Relaxed structures from a DFT study of Ga on Si's site at the Si core of the basal 90° Shockley partial in SiC (P63mc)

They can include metastable forms and reference structures, such as a clean host or a free molecule. Learned potentials proposed many of the starting structures, and made any amorphous part.

The defect in the dipole's cell (C448GaSi447, charge +1), relaxed in r2SCAN:
896
Lattice="19.5527 -20.1928 -1.5565 17.7566 20.1928 1.5522 0 0 12.3107" pbc="T T T"
Si 8.975 -2.385 -0.186
C 8.89 -5.501 -0.064
C 17.574 -17.967 -0.009
Si 19.369 -17.342 -0.005
C 19.45 -15.45 -0.008
Si 15.937 -14.793 -0.006
Si 21.241 -14.824 -0.01
C 15.967 -12.906 -0.009
C 21.281 -12.923 -0.013
Si 14.204 -12.272 -0.01
Si 19.511 -12.288 -0.011
Si 24.851 -12.313 -0.02
C 14.203 -10.401 -0.013
C 19.519 -10.397 -0.012
C 24.864 -10.402 -0.014
Si 12.429 -9.786 -0.015
Si 17.742 -9.766 -0.012
Si 23.083 -9.759 -0.013
Si 28.432 -9.769 -0.016
C 12.412 -7.914 -0.02
C 17.721 -7.874 -0.012
C 23.077 -7.847 -0.011
C 28.443 -7.838 -0.009
Si 8.883 -7.349 -0.036
Si 14.172 -7.281 -0.013
Si 19.491 -7.242 -0.011
Si 24.858 -7.204 -0.01
Si 30.236 -7.22 -0.013
C 14.132 -5.405 -0.01
C 19.439 -5.352 -0.01
C 24.833 -5.29 -0.006
C 30.265 -5.302 -0.013
Si 10.645 -4.885 -0.02
Si 5.409 -4.811 -0.021
Si 15.876 -4.748 -0.008
Si 21.204 -4.708 -0.012
Si 32.086 -4.706 -0.005
Si 26.623 -4.63 0.03
C 10.654 -3.055 -0.01
C 5.489 -2.925 -0.018
C 15.777 -2.857 -0.002
C 21.092 -2.812 -0.017
C 32.17 -2.797 -0.005
Si 13.991 -2.254 0.001
Si 3.789 -2.238 0.012
Si 19.27 -2.199 -0.01
Si 30.385 -2.154 -0.007
Si 24.661 -2.126 0.006
C 13.788 -0.367 0.025
C 19.063 -0.314 -0.009
C 30.668 -0.252 -0.011
C 36.003 -0.306 -0.001
C 26.58 -2.694 0.084
C 4.052 -0.346 0.073
Si 5.932 0.243 0.124
Si 11.993 0.228 0.07
Si 27.203 0.557 0.392
Si 9.406 0.204 1.201
C 8.072 -3.026 1.362
Si 25.094 0.54 1.411
C 8.967 2.094 1.413
C 20.228 -17.981 1.537
C 22.116 -15.467 1.531
C 16.803 -15.434 1.53
Si 23.918 -14.853 1.523
Si 18.583 -14.808 1.53
C 13.324 -12.881 1.529
C 18.621 -12.913 1.528
C 23.951 -12.941 1.521
Si 16.856 -12.28 1.528
Si 22.177 -12.297 1.526
C 11.548 -10.407 1.525
C 16.859 -10.398 1.526
C 22.19 -10.396 1.526
C 27.539 -10.413 1.522
Si 9.772 -9.8 1.521
Si 15.084 -9.774 1.526
Si 20.408 -9.763 1.528
Si 25.76 -9.76 1.525
C 9.765 -7.938 1.509
C 15.064 -7.893 1.524
C 20.392 -7.863 1.528
C 25.762 -7.836 1.528
Si 11.53 -7.321 1.524
Si 16.825 -7.256 1.527
Si 22.168 -7.228 1.528
Si 27.549 -7.198 1.534
C 6.256 -5.453 1.515
C 11.51 -5.462 1.528
C 16.775 -5.371 1.53
C 22.122 -5.332 1.528
C 27.559 -5.276 1.546
Si 8.03 -4.874 1.456
Si 13.243 -4.786 1.528
Si 18.529 -4.727 1.529
Si 23.895 -4.68 1.529
Si 29.385 -4.671 1.539
C 2.887 -2.871 1.543
C 13.17 -2.896 1.54
C 18.417 -2.833 1.53
C 23.784 -2.783 1.526
C 29.458 -2.769 1.545
Si 6.372 -2.357 1.526
Si 11.397 -2.31 1.525
Si 16.613 -2.217 1.538
Si 21.944 -2.177 1.525
Si 33.123 -2.188 1.54
C 21.708 -0.293 1.515
C 33.37 -0.29 1.524
Si 19.901 0.329 1.531
Si 35.172 0.335 1.537
C 14.384 2.177 1.548
C 19.728 2.22 1.536
C 24.909 2.39 1.547
Si 5.18 2.795 1.545
Si 10.753 2.755 1.514
Si 16.155 2.82 1.543
Si 21.469 2.867 1.533
C 5.246 4.696 1.536
C 10.687 4.657 1.53
C 16.068 4.711 1.54
C 21.396 4.751 1.539
C 31.917 4.779 1.547
Si 7.055 5.305 1.508
Si 12.469 5.312 1.538
Si 17.837 5.354 1.539
Si 23.143 5.41 1.545
Si 28.42 5.466 1.55
C 7.075 7.226 1.527
C 12.443 7.223 1.54
C 17.798 7.25 1.541
C 23.117 7.287 1.543
C 28.424 7.327 1.541
Si 10.654 7.848 1.538
Si 16.012 7.867 1.541
Si 21.339 7.89 1.541
Si 26.648 7.925 1.545
C 10.658 9.767 1.542
C 16.007 9.763 1.543
C 21.328 9.768 1.541
C 26.643 9.783 1.536
Si 14.229 10.397 1.544
Si 19.557 10.397 1.542
Si 24.866 10.389 1.538
C 14.251 12.305 1.548
C 19.571 12.287 1.545
C 24.866 12.255 1.534
Si 16.041 12.925 1.548
Si 21.347 12.9 1.542
C 21.389 14.782 1.544
Si 27.664 -2.101 1.605
C 11.157 -0.421 1.591
C 1.341 -0.318 1.554
C 16.397 -0.332 1.555
Si 3.151 0.302 1.57
Si 14.573 0.284 1.581
Si 29.935 0.395 1.57
C 3.349 2.193 1.553
C 30.082 2.285 1.565
Si 31.855 2.898 1.557
Si 26.652 3.007 1.599
C 26.66 4.858 1.571
C 16.095 14.822 1.551
Si 17.892 15.447 1.551
C 18.002 17.345 1.558
Si 16.255 17.99 1.557
C 28.174 -0.241 1.745
C 6.743 -0.522 1.759
C 8.276 -0.526 2.471
Si 8.808 -2.356 2.905
Si 8.883 -7.336 3.044
C 8.879 -5.477 3.019
Si 10.619 -4.829 3.048
Si 24.682 -2.122 3.037
C 30.828 -0.254 3.041
C 24.4 -0.239 2.988
Si 22.552 0.361 3.04
Si 7.941 2.717 2.972
C 7.952 4.639 3.026
C 17.572 -17.966 3.071
Si 19.365 -17.341 3.073
C 19.449 -15.449 3.069
Si 15.948 -14.78 3.069
Si 21.239 -14.823 3.068
C 15.975 -12.897 3.068
C 21.28 -12.922 3.065
Si 14.207 -12.273 3.068
Si 19.51 -12.288 3.067
Si 24.853 -12.315 3.058
C 14.206 -10.403 3.066
C 19.519 -10.397 3.067
C 24.866 -10.402 3.063
Si 12.431 -9.791 3.063
Si 17.741 -9.767 3.067
Si 23.084 -9.759 3.065
Si 28.433 -9.768 3.064
C 12.419 -7.924 3.058
C 17.72 -7.875 3.067
C 23.076 -7.848 3.067
C 28.443 -7.838 3.073
Si 14.174 -7.282 3.062
Si 19.489 -7.242 3.067
Si 24.859 -7.205 3.067
Si 30.236 -7.216 3.078
C 14.135 -5.406 3.063
C 19.437 -5.352 3.068
C 24.833 -5.292 3.066
C 30.264 -5.296 3.089
Si 5.409 -4.816 3.065
Si 15.876 -4.746 3.069
Si 21.201 -4.709 3.067
Si 32.09 -4.706 3.079
Si 26.622 -4.629 3.072
C 5.495 -2.939 3.074
C 10.576 -2.935 3.055
C 15.774 -2.853 3.075
C 21.086 -2.815 3.065
C 32.185 -2.808 3.087
C 26.574 -2.693 3.069
Si 3.784 -2.248 3.083
Si 13.982 -2.248 3.083
Si 19.267 -2.2 3.069
Si 30.416 -2.121 3.083
C 13.703 -0.366 3.138
C 3.968 -0.35 3.113
C 19.056 -0.315 3.066
C 36.004 -0.305 3.084
Si 5.764 0.24 3.148
Si 0.506 0.32 3.099
Si 17.252 0.311 3.082
Si 32.57 0.359 3.073
C 6.065 2.13 3.069
C 11.663 2.119 3.085
C 17.073 2.203 3.078
C 22.352 2.248 3.075
C 32.709 2.252 3.083
C 27.524 2.381 3.138
Si 2.486 2.83 3.095
Si 13.454 2.78 3.088
Si 18.826 2.843 3.074
Si 24.063 2.937 3.093
Si 34.486 2.872 3.083
Si 29.272 3.005 3.098
C 13.378 4.679 3.079
C 18.741 4.73 3.077
C 24.027 4.807 3.094
C 29.297 4.854 3.082
Si 9.758 5.275 3.064
Si 15.157 5.333 3.08
Si 20.498 5.375 3.077
Si 31.067 5.441 3.085
Si 25.775 5.458 3.1
C 9.757 7.204 3.075
C 15.122 7.236 3.081
C 20.462 7.264 3.079
C 25.766 7.321 3.087
Si 7.977 7.858 3.069
Si 13.333 7.856 3.081
Si 18.682 7.878 3.079
Si 23.99 7.912 3.082
Si 29.309 7.925 3.081
C 13.332 9.763 3.083
C 18.671 9.765 3.081
C 23.982 9.776 3.077
Si 11.553 10.411 3.083
Si 16.898 10.397 3.082
Si 22.209 10.394 3.079
C 11.57 12.335 3.088
C 16.918 12.296 3.085
C 22.216 12.273 3.08
Si 13.368 12.942 3.087
Si 18.699 12.917 3.085
Si 23.99 12.872 3.073
C 13.414 14.844 3.091
C 18.753 14.807 3.088
Si 20.539 15.428 3.085
Si 15.225 15.46 3.092
C 15.331 17.361 3.095
Si 18.911 17.978 3.098
Si 11.823 0.219 3.186
Si 27.873 0.57 3.439
Si 8.339 0.213 4.293
C 8.057 -3.005 4.495
Si 29.97 0.539 4.489
C 8.795 2.08 4.503
C 20.223 -17.98 4.613
Si 22.034 -17.36 4.614
C 22.114 -15.466 4.606
C 16.8 -15.436 4.609
Si 23.917 -14.851 4.598
Si 18.581 -14.809 4.609
C 13.32 -12.888 4.607
C 18.62 -12.914 4.607
C 23.95 -12.941 4.597
Si 16.855 -12.28 4.607
Si 22.176 -12.297 4.603
C 11.549 -10.407 4.602
C 16.858 -10.398 4.607
C 22.189 -10.397 4.604
C 27.538 -10.414 4.599
Si 9.772 -9.802 4.596
Si 15.084 -9.773 4.605
Si 20.408 -9.762 4.605
Si 25.76 -9.759 4.602
C 9.766 -7.941 4.582
C 15.063 -7.89 4.603
C 20.393 -7.861 4.606
C 25.761 -7.834 4.606
Si 11.529 -7.319 4.588
Si 16.825 -7.256 4.605
Si 22.17 -7.225 4.606
Si 27.544 -7.188 4.611
C 6.257 -5.46 4.597
C 11.508 -5.456 4.581
C 16.774 -5.371 4.607
C 22.127 -5.326 4.606
C 27.536 -5.252 4.621
Si 8.021 -4.866 4.555
Si 13.249 -4.797 4.602
Si 18.529 -4.726 4.608
Si 23.904 -4.673 4.603
Si 29.338 -4.615 4.612
C 2.889 -2.865 4.624
C 13.184 -2.917 4.611
C 18.417 -2.833 4.61
C 23.812 -2.767 4.593
C 29.337 -2.633 4.612
Si 11.416 -2.364 4.625
Si 6.376 -2.298 4.609
Si 16.615 -2.217 4.614
Si 21.952 -2.174 4.598
Si 33.133 -2.182 4.616
C 1.353 -0.318 4.649
C 16.412 -0.332 4.621
C 21.701 -0.293 4.575
C 33.37 -0.287 4.618
Si 14.599 0.286 4.638
Si 19.896 0.328 4.598
Si 35.163 0.336 4.625
Si 25.102 0.392 4.577
C 3.363 2.188 4.638
C 14.4 2.179 4.621
C 19.72 2.22 4.612
C 24.951 2.29 4.621
C 30.14 2.391 4.622
Si 10.684 2.682 4.598
Si 5.2 2.781 4.63
Si 16.163 2.823 4.618
Si 21.458 2.868 4.611
Si 31.89 2.939 4.621
C 10.654 4.617 4.61
C 5.253 4.685 4.617
C 16.073 4.712 4.618
C 21.391 4.753 4.616
C 26.656 4.846 4.639
C 31.938 4.809 4.621
Si 7.062 5.291 4.588
Si 12.452 5.292 4.615
Si 17.84 5.356 4.617
Si 23.134 5.424 4.62
Si 28.419 5.457 4.628
C 7.078 7.219 4.604
C 12.435 7.212 4.617
C 17.8 7.25 4.619
C 23.112 7.296 4.619
C 28.423 7.322 4.622
Si 10.652 7.849 4.614
Si 16.014 7.868 4.619
Si 21.336 7.894 4.618
Si 26.648 7.926 4.621
C 10.657 9.767 4.619
C 16.007 9.763 4.621
C 21.326 9.77 4.618
C 26.643 9.782 4.613
Si 14.23 10.399 4.622
Si 19.555 10.397 4.62
Si 24.867 10.391 4.615
C 14.252 12.307 4.625
C 19.57 12.287 4.623
C 24.867 12.259 4.611
Si 16.041 12.926 4.625
Si 21.345 12.9 4.62
C 16.096 14.821 4.629
C 21.387 14.781 4.622
Si 17.893 15.448 4.629
C 18.004 17.347 4.636
Si 16.257 17.99 4.636
Si 27.375 -2.07 4.661
C 6.593 -0.402 4.689
Si 3.177 0.297 4.672
Si 26.657 2.989 4.657
C 11.026 -0.534 4.835
C 26.865 -0.235 4.753
C 9.484 -0.554 5.512
Si 8.975 -2.385 5.97
C 19.448 -15.451 6.148
Si 15.934 -14.795 6.144
Si 21.24 -14.825 6.146
C 15.966 -12.907 6.144
C 21.28 -12.923 6.143
Si 14.204 -12.273 6.144
Si 19.51 -12.289 6.145
Si 24.851 -12.313 6.136
C 14.203 -10.401 6.143
C 19.519 -10.397 6.144
C 24.864 -10.401 6.141
Si 12.428 -9.787 6.14
Si 17.742 -9.766 6.145
Si 23.083 -9.759 6.143
Si 28.432 -9.768 6.139
C 12.412 -7.914 6.135
C 17.721 -7.874 6.144
C 23.075 -7.848 6.144
C 28.442 -7.837 6.146
Si 8.883 -7.349 6.119
Si 14.172 -7.281 6.142
Si 19.491 -7.242 6.145
Si 24.857 -7.205 6.145
Si 30.235 -7.217 6.139
C 8.89 -5.501 6.091
C 14.132 -5.405 6.145
C 19.439 -5.351 6.146
C 24.829 -5.292 6.149
C 30.262 -5.298 6.136
Si 10.645 -4.885 6.135
Si 5.409 -4.811 6.135
Si 15.876 -4.748 6.147
Si 21.204 -4.707 6.144
Si 32.082 -4.7 6.146
C 10.654 -3.055 6.145
C 5.489 -2.925 6.138
C 21.093 -2.81 6.142
C 32.165 -2.793 6.142
Si 19.27 -2.198 6.148
Si 30.382 -2.118 6.132
C 24.244 -0.26 6.097
C 30.674 -0.224 6.082
Si 22.493 0.354 6.125
Si 32.5 0.37 6.125
C 11.69 2.12 6.141
C 22.344 2.248 6.145
Si 7.952 2.721 6.091
Si 24.056 2.945 6.141
C 7.956 4.643 6.126
C 24.023 4.812 6.149
Si 9.758 5.279 6.144
Si 7.977 7.858 6.146
C 17.565 -17.967 6.15
Si 19.364 -17.343 6.152
Si 26.616 -4.632 6.177
C 15.777 -2.857 6.154
C 26.56 -2.702 6.226
Si 13.991 -2.254 6.157
Si 3.789 -2.238 6.168
Si 24.645 -2.121 6.16
C 13.788 -0.367 6.181
C 4.052 -0.346 6.23
C 19.065 -0.312 6.151
C 35.994 -0.305 6.166
Si 11.993 0.228 6.225
Si 0.492 0.322 6.177
Si 17.246 0.311 6.164
C 6.096 2.139 6.185
C 17.071 2.203 6.16
C 32.696 2.254 6.159
C 27.504 2.371 6.201
Si 13.467 2.792 6.152
Si 18.826 2.841 6.156
Si 34.479 2.869 6.161
Si 29.259 2.958 6.163
C 13.383 4.686 6.154
C 18.741 4.728 6.157
C 29.289 4.825 6.166
Si 15.16 5.336 6.155
Si 20.499 5.375 6.157
Si 31.059 5.43 6.159
Si 25.772 5.465 6.165
C 9.758 7.207 6.152
C 15.124 7.238 6.157
C 20.463 7.263 6.158
C 25.765 7.326 6.159
Si 13.334 7.855 6.155
Si 18.682 7.878 6.158
Si 23.989 7.913 6.158
Si 29.309 7.926 6.158
C 13.334 9.761 6.159
C 18.671 9.765 6.159
C 23.981 9.777 6.155
Si 11.555 10.407 6.159
Si 16.898 10.397 6.161
Si 22.209 10.394 6.157
C 11.575 12.325 6.164
C 16.918 12.296 6.164
C 22.216 12.273 6.158
Si 13.37 12.94 6.166
Si 18.699 12.918 6.163
Si 23.99 12.869 6.152
C 13.419 14.842 6.171
C 18.753 14.809 6.167
Si 20.539 15.43 6.165
Si 15.227 15.46 6.169
C 15.336 17.36 6.174
Si 18.912 17.979 6.179
Si 5.932 0.243 6.28
Si 27.168 0.55 6.438
Si 9.407 0.204 7.356
C 8.072 -3.026 7.517
Si 25.081 0.555 7.546
Si 8.03 -4.875 7.612
Si 29.9 0.396 7.636
C 8.967 2.094 7.568
C 20.224 -17.982 7.692
C 22.115 -15.468 7.686
C 16.795 -15.436 7.686
Si 23.917 -14.853 7.678
Si 18.579 -14.809 7.685
C 13.323 -12.885 7.684
C 18.618 -12.915 7.684
C 23.951 -12.942 7.677
Si 16.853 -12.283 7.683
Si 22.176 -12.297 7.681
C 11.549 -10.407 7.68
C 16.858 -10.401 7.683
C 22.19 -10.396 7.682
C 27.539 -10.413 7.677
Si 9.772 -9.802 7.677
Si 15.083 -9.775 7.682
Si 20.408 -9.763 7.683
Si 25.759 -9.76 7.68
C 9.765 -7.939 7.665
C 15.064 -7.893 7.68
C 20.392 -7.863 7.684
C 25.762 -7.836 7.683
Si 11.53 -7.322 7.68
Si 16.825 -7.256 7.683
Si 22.168 -7.227 7.683
Si 27.548 -7.197 7.689
C 6.256 -5.454 7.671
C 11.51 -5.462 7.683
C 16.775 -5.371 7.685
C 22.123 -5.331 7.684
C 27.558 -5.274 7.698
Si 13.243 -4.786 7.683
Si 18.529 -4.726 7.685
Si 23.896 -4.678 7.687
Si 29.387 -4.677 7.69
C 2.886 -2.87 7.699
C 13.17 -2.896 7.695
C 18.417 -2.833 7.687
C 23.787 -2.779 7.69
C 29.46 -2.782 7.692
Si 6.373 -2.357 7.682
Si 11.398 -2.31 7.68
Si 16.613 -2.217 7.694
Si 21.946 -2.175 7.686
Si 33.105 -2.186 7.69
Si 27.666 -2.12 7.712
C 11.157 -0.421 7.746
C 1.34 -0.318 7.712
C 16.398 -0.332 7.712
C 21.71 -0.291 7.687
C 28.191 -0.303 7.678
C 33.313 -0.285 7.685
Si 3.15 0.302 7.726
Si 14.574 0.284 7.736
Si 19.902 0.329 7.695
Si 35.145 0.337 7.698
C 3.349 2.193 7.709
C 14.384 2.177 7.704
C 19.729 2.221 7.694
C 30.072 2.281 7.7
C 24.905 2.401 7.69
Si 5.18 2.795 7.701
Si 10.753 2.755 7.67
Si 16.155 2.82 7.699
Si 21.469 2.868 7.69
Si 31.846 2.896 7.692
Si 26.645 3.039 7.719
C 5.245 4.696 7.692
C 10.687 4.657 7.685
C 16.069 4.711 7.696
C 21.397 4.751 7.696
C 31.914 4.777 7.699
C 26.653 4.881 7.707
Si 7.055 5.305 7.664
Si 12.469 5.312 7.694
Si 17.838 5.355 7.695
Si 23.144 5.411 7.7
Si 28.421 5.467 7.7
C 7.075 7.226 7.682
C 12.443 7.223 7.695
C 17.798 7.25 7.696
C 23.118 7.288 7.698
C 28.426 7.327 7.698
Si 10.654 7.848 7.693
Si 16.012 7.867 7.697
Si 21.34 7.89 7.697
Si 26.648 7.924 7.699
C 10.657 9.767 7.697
C 16.007 9.763 7.699
C 21.328 9.768 7.696
C 26.643 9.782 7.691
Si 14.229 10.397 7.7
Si 19.557 10.397 7.698
Si 24.866 10.389 7.693
C 14.251 12.306 7.704
C 19.571 12.287 7.701
C 24.866 12.255 7.689
Si 16.04 12.926 7.704
Si 21.347 12.901 7.697
C 16.095 14.822 7.708
C 21.388 14.782 7.699
Si 17.891 15.448 7.707
C 18 17.346 7.715
Si 16.252 17.99 7.714
C 6.744 -0.522 7.915
C 8.277 -0.526 8.627
Si 8.809 -2.356 9.06
Si 7.941 2.717 9.127
C 17.562 -17.967 9.225
Si 19.363 -17.342 9.228
C 19.446 -15.45 9.225
Si 15.941 -14.788 9.226
Si 21.238 -14.824 9.223
C 15.969 -12.905 9.224
C 21.278 -12.922 9.22
Si 14.204 -12.275 9.224
Si 19.508 -12.289 9.222
Si 24.853 -12.315 9.213
C 14.205 -10.405 9.221
C 19.519 -10.397 9.222
C 24.866 -10.403 9.218
Si 12.431 -9.791 9.219
Si 17.741 -9.767 9.222
Si 23.084 -9.759 9.221
Si 28.432 -9.768 9.219
C 12.419 -7.925 9.214
C 17.72 -7.875 9.222
C 23.078 -7.846 9.222
C 28.442 -7.838 9.228
Si 8.883 -7.336 9.199
Si 14.174 -7.282 9.217
Si 19.49 -7.243 9.223
Si 24.861 -7.203 9.222
Si 30.235 -7.22 9.232
C 8.879 -5.477 9.174
C 14.135 -5.406 9.218
C 19.438 -5.353 9.224
C 24.838 -5.289 9.222
C 30.263 -5.304 9.243
Si 5.409 -4.816 9.22
Si 10.619 -4.829 9.203
Si 15.876 -4.746 9.224
Si 21.202 -4.709 9.223
Si 32.083 -4.706 9.233
Si 26.629 -4.624 9.228
C 5.495 -2.939 9.229
C 10.576 -2.935 9.21
C 15.773 -2.853 9.231
C 21.087 -2.816 9.223
C 32.165 -2.797 9.241
C 26.597 -2.678 9.226
Si 3.784 -2.248 9.238
Si 13.982 -2.248 9.239
Si 19.268 -2.2 9.227
Si 30.379 -2.156 9.243
Si 24.702 -2.123 9.197
C 19.056 -0.316 9.226
C 30.664 -0.25 9.226
C 35.991 -0.305 9.238
C 24.457 -0.23 9.163
Si 17.252 0.311 9.239
Si 22.569 0.367 9.206
Si 32.531 0.376 9.231
C 6.066 2.13 9.224
C 11.663 2.119 9.241
C 17.074 2.203 9.235
C 22.361 2.25 9.232
C 32.682 2.255 9.24
Si 13.454 2.78 9.243
Si 18.827 2.844 9.231
Si 24.072 2.939 9.247
Si 34.476 2.872 9.238
Si 29.248 2.991 9.218
C 7.952 4.64 9.181
C 13.377 4.679 9.235
C 18.742 4.73 9.233
C 29.298 4.843 9.239
Si 9.758 5.275 9.22
Si 15.157 5.333 9.236
Si 20.5 5.376 9.234
Si 31.062 5.437 9.234
C 9.757 7.204 9.23
C 15.122 7.236 9.236
C 20.463 7.264 9.235
C 25.768 7.321 9.243
Si 7.977 7.858 9.224
Si 13.333 7.856 9.236
Si 18.682 7.878 9.235
Si 23.991 7.911 9.238
Si 29.309 7.925 9.237
C 13.332 9.763 9.239
C 18.672 9.765 9.236
C 23.982 9.775 9.233
Si 11.553 10.411 9.237
Si 16.898 10.397 9.238
Si 22.209 10.394 9.235
C 11.569 12.336 9.241
C 16.918 12.296 9.241
C 22.216 12.273 9.235
Si 13.366 12.944 9.242
Si 18.699 12.917 9.24
Si 23.99 12.871 9.228
C 13.41 14.849 9.245
C 18.752 14.808 9.244
Si 20.539 15.428 9.241
Si 15.22 15.463 9.246
C 13.702 -0.366 9.293
C 3.97 -0.35 9.268
Si 5.765 0.24 9.303
Si 11.822 0.219 9.341
Si 0.501 0.32 9.253
Ga 27.58 0.554 9.31
C 27.497 2.473 9.258
Si 2.485 2.829 9.251
C 24.031 4.807 9.251
Si 25.779 5.46 9.255
C 15.318 17.366 9.251
Si 18.91 17.978 9.254
Si 8.34 0.213 10.449
C 9.766 -7.941 10.738
Si 11.529 -7.319 10.743
C 11.508 -5.456 10.736
Si 8.021 -4.866 10.711
C 8.057 -3.005 10.651
C 23.822 -2.765 10.749
C 21.713 -0.293 10.732
C 8.795 2.08 10.658
Si 7.062 5.291 10.743
C 20.224 -17.98 10.765
Si 22.035 -17.36 10.768
C 22.115 -15.466 10.76
C 16.797 -15.437 10.764
Si 23.917 -14.851 10.753
Si 18.581 -14.809 10.764
C 13.32 -12.89 10.763
C 18.619 -12.915 10.762
C 23.951 -12.94 10.752
Si 16.853 -12.282 10.763
Si 22.177 -12.297 10.758
C 11.549 -10.408 10.757
C 16.858 -10.4 10.761
C 22.19 -10.396 10.759
C 27.538 -10.415 10.755
Si 9.772 -9.803 10.752
Si 15.083 -9.773 10.759
Si 20.409 -9.762 10.76
Si 25.76 -9.759 10.758
C 15.063 -7.891 10.758
C 20.394 -7.861 10.761
C 25.761 -7.835 10.762
Si 16.824 -7.256 10.76
Si 22.171 -7.225 10.761
Si 27.544 -7.19 10.767
C 6.257 -5.46 10.752
C 16.774 -5.371 10.762
C 22.13 -5.326 10.761
C 27.537 -5.253 10.78
Si 13.249 -4.797 10.757
Si 18.528 -4.727 10.763
Si 23.908 -4.672 10.759
Si 29.343 -4.634 10.773
C 2.889 -2.865 10.778
C 13.184 -2.917 10.767
C 18.415 -2.834 10.765
C 29.349 -2.667 10.78
Si 11.416 -2.364 10.78
Si 6.377 -2.298 10.765
Si 16.614 -2.218 10.77
Si 21.958 -2.175 10.754
Si 33.123 -2.188 10.772
Si 27.425 -2.084 10.832
C 6.593 -0.402 10.844
C 1.355 -0.318 10.8
C 16.41 -0.332 10.776
C 33.339 -0.286 10.769
Si 3.178 0.297 10.825
Si 14.598 0.286 10.794
Si 19.901 0.328 10.754
Si 35.157 0.336 10.776
Si 25.167 0.409 10.762
Si 30.14 0.537 10.772
C 3.363 2.187 10.792
C 14.4 2.179 10.777
C 19.726 2.22 10.768
C 24.968 2.294 10.782
C 30.077 2.344 10.783
Si 10.684 2.682 10.753
Si 5.2 2.781 10.784
Si 16.163 2.823 10.774
Si 21.465 2.868 10.768
Si 31.877 2.931 10.781
Si 26.669 2.999 10.817
C 10.654 4.617 10.765
C 5.253 4.685 10.771
C 16.073 4.712 10.773
C 21.395 4.752 10.772
C 31.918 4.794 10.779
C 26.658 4.853 10.804
Si 12.452 5.292 10.77
Si 17.84 5.356 10.772
Si 23.139 5.422 10.778
Si 28.422 5.454 10.785
C 7.078 7.219 10.759
C 12.435 7.212 10.773
C 17.799 7.251 10.774
C 23.114 7.295 10.776
C 28.426 7.319 10.777
Si 10.652 7.849 10.77
Si 16.013 7.868 10.774
Si 21.338 7.893 10.774
Si 26.649 7.922 10.779
C 10.657 9.768 10.774
C 16.007 9.763 10.776
C 21.326 9.769 10.774
C 26.644 9.779 10.769
Si 14.23 10.399 10.776
Si 19.556 10.397 10.776
Si 24.867 10.39 10.771
C 14.251 12.308 10.78
C 19.57 12.287 10.778
C 24.867 12.258 10.766
Si 16.04 12.927 10.78
Si 21.346 12.899 10.775
C 16.094 14.824 10.783
C 21.388 14.78 10.778
Si 17.892 15.449 10.784
C 17.999 17.349 10.791
Si 16.25 17.991 10.79
C 11.026 -0.534 10.99
C 27.058 -0.241 10.994
C 9.484 -0.554 11.667
C 24.283 -0.261 12.249
Si 7.952 2.721 12.246
Si 0.498 0.321 12.326
Si 17.245 0.31 12.317
Si 22.514 0.354 12.274
Si 32.542 0.371 12.315
C 6.097 2.139 12.34
C 11.69 2.12 12.296
C 17.071 2.203 12.314
C 22.354 2.247 12.301
C 32.686 2.253 12.317
Si 13.466 2.792 12.307
Si 18.827 2.841 12.31
Si 24.068 2.942 12.306
Si 34.48 2.871 12.319
C 7.956 4.643 12.281
C 13.382 4.686 12.31
C 18.742 4.728 12.311
C 24.028 4.808 12.309
C 29.29 4.82 12.325
Si 9.758 5.279 12.299
Si 15.16 5.336 12.31
Si 20.499 5.375 12.311
Si 31.056 5.428 12.323
Si 25.778 5.457 12.333
C 9.758 7.207 12.307
C 15.124 7.238 12.312
C 20.463 7.263 12.313
C 25.767 7.32 12.321
Si 7.977 7.858 12.302
Si 13.334 7.855 12.311
Si 18.682 7.878 12.313
Si 23.991 7.911 12.315
Si 29.308 7.926 12.314
C 13.334 9.761 12.314
C 18.671 9.765 12.314
C 23.982 9.775 12.31
Si 11.556 10.406 12.315
Si 16.898 10.397 12.315
Si 22.209 10.394 12.312
C 11.575 12.324 12.32
C 16.918 12.297 12.318
C 22.216 12.272 12.313
Si 13.369 12.94 12.32
Si 18.699 12.918 12.317
Si 23.991 12.869 12.307
C 13.417 14.844 12.324
C 18.752 14.809 12.321
Si 20.539 15.43 12.319
Si 15.225 15.461 12.324
C 15.329 17.363 12.329
Si 18.912 17.978 12.333
C 27.504 2.373 12.382
Si 29.244 2.957 12.358
